Relaxed structures: P213 ZrOS(100) on R-3m RbLuO2(0001)

3 cells of ZrOS(100) on 10 of RbLuO2(0001), with [010] along [1-100]; the film is strained by +2.1% and −1.7% in the plane and −0.1% along its normal. The learned potential PET-MAD placed the film on the substrate, for up to three pairs of terminations. DFT then relaxed up to 6 Å on each side of the interface, with the rest of the substrate held and the rest of the film rigid, and the same atoms of each slab alone.

The interface (30 Lu, 102 O, 30 Rb, 42 S and 42 Zr atoms), relaxed in r2SCAN+rVV10:
246
Lattice="-5.0497 -2.9154 0 8.4161 -14.5771 0 0 0 53.76" pbc="T T F"
Rb 4.958 -14.633 7.093
Rb 3.274 -11.717 7.093
Rb 1.591 -8.802 7.093
Rb -0.092 -5.886 7.093
Rb -1.775 -2.971 7.093
O 4.996 -12.663 8.972
O 3.313 -9.748 8.972
O 1.63 -6.832 8.972
O -0.053 -3.917 8.972
O -1.737 -1.001 8.972
O 3.402 -15.527 9.053
O 1.719 -12.611 9.053
O 0.036 -9.696 9.053
O -1.648 -6.781 9.053
O -3.331 -3.865 9.053
Lu 6.741 -13.599 10.053
Lu 5.058 -10.683 10.053
Lu 3.375 -7.768 10.053
Lu 1.692 -4.853 10.053
Lu 0.008 -1.937 10.053
Lu 3.351 -13.613 10.157
Lu 1.668 -10.697 10.157
Lu -0.015 -7.782 10.157
Lu -1.699 -4.866 10.157
Lu -3.382 -1.951 10.157
O 6.707 -11.677 11.245
O 5.024 -8.761 11.245
O 3.34 -5.846 11.245
O 1.657 -2.93 11.245
O -0.026 -0.015 11.245
O 5.065 -14.568 11.281
O 3.382 -11.652 11.281
O 1.698 -8.737 11.281
O 0.015 -5.821 11.281
O -1.668 -2.906 11.281
Rb 3.366 -15.549 13.33
Rb 1.683 -12.634 13.33
Rb 5.05 -12.633 13.33
Rb 0 -9.718 13.33
Rb 3.366 -9.718 13.33
Rb -1.683 -6.803 13.33
Rb 1.683 -6.803 13.33
Rb -3.366 -3.887 13.33
Rb 0 -3.887 13.33
Rb -1.683 -0.972 13.33
O 3.366 -13.605 15.441
O 6.733 -13.605 15.441
O 1.683 -10.69 15.441
O 5.05 -10.69 15.441
O 0 -7.775 15.441
O 3.366 -7.775 15.441
O -1.683 -4.859 15.441
O 1.683 -4.859 15.441
O -3.366 -1.944 15.441
O 0 -1.944 15.441
Lu 5.05 -14.577 16.553
Lu 3.366 -11.662 16.553
Lu 6.733 -11.662 16.553
Lu 1.683 -8.746 16.553
Lu 5.05 -8.746 16.553
Lu 0 -5.831 16.553
Lu 3.366 -5.831 16.553
Lu -1.683 -2.915 16.553
Lu 1.683 -2.915 16.553
Lu 0 0 16.553
O 3.366 -15.549 17.664
O 1.683 -12.634 17.664
O 5.05 -12.633 17.664
O 0 -9.718 17.664
O 3.366 -9.718 17.664
O -1.683 -6.803 17.664
O 1.683 -6.803 17.664
O -3.366 -3.887 17.664
O 0 -3.887 17.664
O -1.683 -0.972 17.664
Rb 3.366 -13.605 19.775
Rb 6.733 -13.605 19.775
Rb 1.683 -10.69 19.775
Rb 5.05 -10.69 19.775
Rb 0 -7.775 19.775
Rb 3.366 -7.775 19.775
Rb -1.683 -4.859 19.775
Rb 1.683 -4.859 19.775
Rb -3.366 -1.944 19.775
Rb 0 -1.944 19.775
O 3.368 -17.483 21.901
O 1.695 -14.581 21.901
O 5.02 -14.597 21.877
O 3.347 -11.674 21.87
O 0.009 -11.649 21.901
O -1.677 -8.752 21.918
O 1.663 -8.755 21.882
O -0.027 -5.863 21.877
O -3.356 -5.835 21.89
O -1.703 -2.922 21.859
Lu 3.371 -9.715 22.94
Lu 0.004 -3.9 22.94
Lu 6.728 -15.544 22.957
Lu 1.662 -12.649 23.042
Lu 5.058 -12.649 22.961
Lu 1.674 -6.797 22.983
Lu -3.382 -3.898 23.042
Lu 3.335 -15.576 23.063
Lu -0.019 -9.729 23.068
Lu -1.724 -6.826 23.056
O 5.024 -10.71 24.032
O -0.029 -1.967 24.045
O 3.384 -13.6 24.115
O 6.675 -13.638 24.068
O 1.722 -10.663 24.1
O 0.025 -7.779 24.14
O 3.326 -7.804 24.092
O 1.624 -4.886 24.05
O -1.67 -4.829 24.083
O -3.326 -1.945 24.114
Rb 3.436 -11.599 25.879
Rb -1.515 -2.86 25.933
Rb 4.994 -14.675 26.044
Rb 1.797 -8.74 26.015
Rb -0.123 -5.834 25.984
Zr 1.551 -13.881 28.349
Zr -1.2 -9.06 28.32
O -0.222 -7.423 28.311
O 2.476 -12.224 28.398
O -3.055 -2.443 28.38
S 7.196 -14.743 28.477
S 4.368 -9.903 28.484
S 1.643 -5.045 28.501
Zr -4.023 -4.081 28.457
S -1.973 -5.002 29.44
S 3.583 -14.714 29.456
O 5.665 -12.4 29.505
S 0.797 -9.883 29.479
O 2.884 -7.554 29.495
O 0.096 -2.691 29.508
Zr 0.925 -7.154 29.945
Zr 3.701 -12.014 29.968
Zr -1.849 -2.275 29.97
Zr 6.946 -13.394 30.806
Zr 4.142 -8.554 30.818
Zr 1.363 -3.7 30.813
S -4.176 -3.054 31.248
O 6.197 -15.289 31.265
S 1.42 -12.773 31.303
O 3.382 -10.446 31.271
S -1.359 -7.9 31.29
O 0.594 -5.583 31.258
S 4.891 -12.89 32.32
S 2.083 -8.027 32.312
S -0.708 -3.169 32.317
O 2.806 -15.282 32.387
O -0.01 -10.416 32.392
O -2.802 -5.546 32.382
Zr 4.822 -15.531 32.805
Zr 2.006 -10.677 32.81
Zr -0.784 -5.82 32.801
Zr 1.59 -14.169 33.654
Zr -1.215 -9.31 33.654
Zr -4.021 -4.451 33.654
O 2.342 -12.276 34.103
O -0.463 -7.417 34.103
O -3.268 -2.558 34.103
S 7.104 -14.856 34.173
S 4.299 -9.996 34.173
S 1.493 -5.138 34.173
S 3.651 -14.7 35.134
S 0.845 -9.841 35.134
S -1.96 -4.982 35.134
O 5.748 -12.339 35.207
O 2.943 -7.479 35.207
O 0.138 -2.621 35.207
Zr 3.733 -12.041 35.655
Zr 0.928 -7.182 35.655
Zr -1.877 -2.323 35.655
Zr 6.953 -13.421 36.505
Zr 4.148 -8.562 36.505
Zr 1.343 -3.703 36.505
O 6.199 -15.316 36.952
S 1.435 -12.735 37.023
O 3.393 -10.457 36.952
S -1.37 -7.876 37.023
O 0.588 -5.598 36.952
S -4.176 -3.017 37.023
S 4.894 -12.891 37.986
S 2.089 -8.032 37.986
S -0.717 -3.173 37.986
O 2.796 -15.248 38.054
O -0.009 -10.389 38.054
O -2.814 -5.529 38.054
Zr 4.812 -15.549 38.506
Zr 2.007 -10.69 38.506
Zr -0.798 -5.831 38.506
Zr 1.59 -14.169 39.353
Zr -1.215 -9.31 39.353
Zr -4.021 -4.451 39.353
O 2.342 -12.276 39.803
O -0.463 -7.417 39.803
O -3.268 -2.558 39.803
S 7.104 -14.856 39.872
S 4.299 -9.996 39.872
S 1.493 -5.138 39.872
S 3.651 -14.7 40.833
S 0.845 -9.841 40.833
S -1.96 -4.982 40.833
O 5.748 -12.339 40.906
O 2.943 -7.479 40.906
O 0.138 -2.621 40.906
Zr 3.733 -12.041 41.354
Zr 0.928 -7.182 41.354
Zr -1.877 -2.323 41.354
Zr 7.002 -13.429 42.185
Zr 4.197 -8.57 42.185
Zr 1.392 -3.711 42.185
O 6.186 -15.289 42.608
O 3.381 -10.43 42.608
O 0.576 -5.571 42.608
S 1.457 -12.741 42.664
S -1.348 -7.882 42.664
S -4.154 -3.022 42.664
O 2.83 -15.26 43.71
O 0.025 -10.401 43.71
O -2.78 -5.542 43.71
S 4.859 -12.876 43.78
S 2.054 -8.017 43.78
S -0.752 -3.158 43.78
Zr 4.838 -15.553 44.196
Zr 2.033 -10.694 44.196
Zr -0.773 -5.835 44.196
Zr 1.673 -14.174 45.026
Zr -1.133 -9.314 45.026
Zr -3.938 -4.455 45.026
S 7.076 -14.894 45.489
O 2.249 -12.292 45.47
S 4.271 -10.035 45.489
O -0.556 -7.433 45.47
S 1.465 -5.176 45.489
O -3.362 -2.574 45.47
Zr 4.127 -12.336 46.363
Zr 1.321 -7.477 46.363
Zr -1.484 -2.618 46.363
S 3.784 -14.746 46.537
S 0.978 -9.887 46.537
S -1.827 -5.028 46.537
O 5.997 -12.136 46.648
O 3.191 -7.277 46.648
O 0.386 -2.417 46.648

The strained slab of P213 ZrOS(100) alone (42 O, 42 S and 42 Zr atoms), relaxed in r2SCAN+rVV10:
126
Lattice="-5.0497 -2.9154 0 8.4161 -14.5771 0 0 0 32" pbc="T T F"
O 2.588 -12.206 6.868
O -0.217 -7.347 6.868
O -3.022 -2.487 6.868
S 7.12 -14.78 6.968
S 4.315 -9.921 6.968
S 1.51 -5.062 6.968
Zr 1.519 -13.748 7.119
Zr -1.286 -8.889 7.119
Zr -4.091 -4.03 7.119
S 3.588 -14.762 8.001
O 5.673 -12.464 8.041
S 0.783 -9.903 8.001
O 2.868 -7.605 8.041
S -2.022 -5.044 8.001
O 0.063 -2.746 8.041
Zr 3.748 -12.032 8.462
Zr 0.942 -7.173 8.462
Zr -1.863 -2.314 8.462
Zr 6.947 -13.454 9.304
Zr 4.141 -8.595 9.304
Zr 1.336 -3.736 9.304
S 1.417 -12.832 9.727
S -1.388 -7.973 9.727
S -4.194 -3.114 9.727
O 6.197 -15.342 9.79
O 3.392 -10.483 9.79
O 0.586 -5.624 9.79
S 4.885 -12.935 10.839
S 2.079 -8.076 10.839
S -0.726 -3.217 10.839
O 2.795 -15.333 10.9
O -0.01 -10.474 10.9
O -2.815 -5.615 10.9
Zr 4.814 -15.564 11.3
Zr 2.009 -10.705 11.3
Zr -0.796 -5.846 11.3
Zr 1.575 -14.223 12.149
Zr -1.23 -9.364 12.149
Zr -4.036 -4.505 12.149
O 2.328 -12.33 12.598
O -0.478 -7.471 12.598
O -3.283 -2.612 12.598
S 7.089 -14.91 12.668
S 4.284 -10.05 12.668
S 1.478 -5.191 12.668
S 3.636 -14.754 13.629
S 0.83 -9.895 13.629
S -1.975 -5.036 13.629
O 5.733 -12.393 13.701
O 2.928 -7.534 13.701
O 0.123 -2.675 13.701
Zr 3.719 -12.095 14.15
Zr 0.913 -7.236 14.15
Zr -1.892 -2.377 14.15
Zr 6.939 -13.475 15
Zr 4.133 -8.616 15
Zr 1.328 -3.757 15
O 6.184 -15.37 15.447
O 3.378 -10.511 15.447
O 0.573 -5.652 15.447
S 1.42 -12.789 15.518
S -1.385 -7.93 15.518
S -4.19 -3.071 15.518
O 2.782 -15.302 16.549
S 4.879 -12.945 16.481
O -0.024 -10.443 16.549
S 2.074 -8.086 16.481
O -2.829 -5.583 16.549
S -0.732 -3.227 16.481
Zr 4.797 -15.603 17.001
Zr 1.992 -10.744 17.001
Zr -0.813 -5.885 17.001
Zr 1.575 -14.223 17.848
Zr -1.23 -9.364 17.848
Zr -4.036 -4.505 17.848
O 2.328 -12.33 18.298
O -0.478 -7.471 18.298
O -3.283 -2.612 18.298
S 7.089 -14.91 18.367
S 4.284 -10.05 18.367
S 1.478 -5.191 18.367
S 3.636 -14.754 19.328
S 0.83 -9.895 19.328
S -1.975 -5.036 19.328
O 5.733 -12.393 19.401
O 2.928 -7.534 19.401
O 0.123 -2.675 19.401
Zr 3.719 -12.095 19.849
Zr 0.913 -7.236 19.849
Zr -1.892 -2.377 19.849
Zr 6.988 -13.483 20.68
Zr 4.182 -8.624 20.68
Zr 1.377 -3.765 20.68
O 6.172 -15.343 21.103
O 3.366 -10.484 21.103
O 0.561 -5.625 21.103
S 1.442 -12.794 21.159
S -1.363 -7.936 21.159
S -4.169 -3.076 21.159
O 2.816 -15.314 22.205
O 0.01 -10.455 22.205
O -2.795 -5.596 22.205
S 4.844 -12.93 22.275
S 2.039 -8.071 22.275
S -0.766 -3.212 22.275
Zr 4.823 -15.607 22.691
Zr 2.018 -10.748 22.691
Zr -0.788 -5.889 22.691
Zr 1.658 -14.228 23.521
Zr -1.148 -9.368 23.521
Zr -3.953 -4.509 23.521
S 7.061 -14.948 23.984
O 2.234 -12.346 23.965
S 4.256 -10.089 23.984
O -0.571 -7.487 23.965
S 1.45 -5.23 23.984
O -3.376 -2.628 23.965
Zr 4.112 -12.39 24.858
Zr 1.307 -7.531 24.858
Zr -1.499 -2.672 24.858
S 3.769 -14.8 25.032
S 0.964 -9.941 25.032
S -1.842 -5.082 25.032
O 5.982 -12.19 25.143
O 3.177 -7.331 25.143
O 0.371 -2.472 25.143
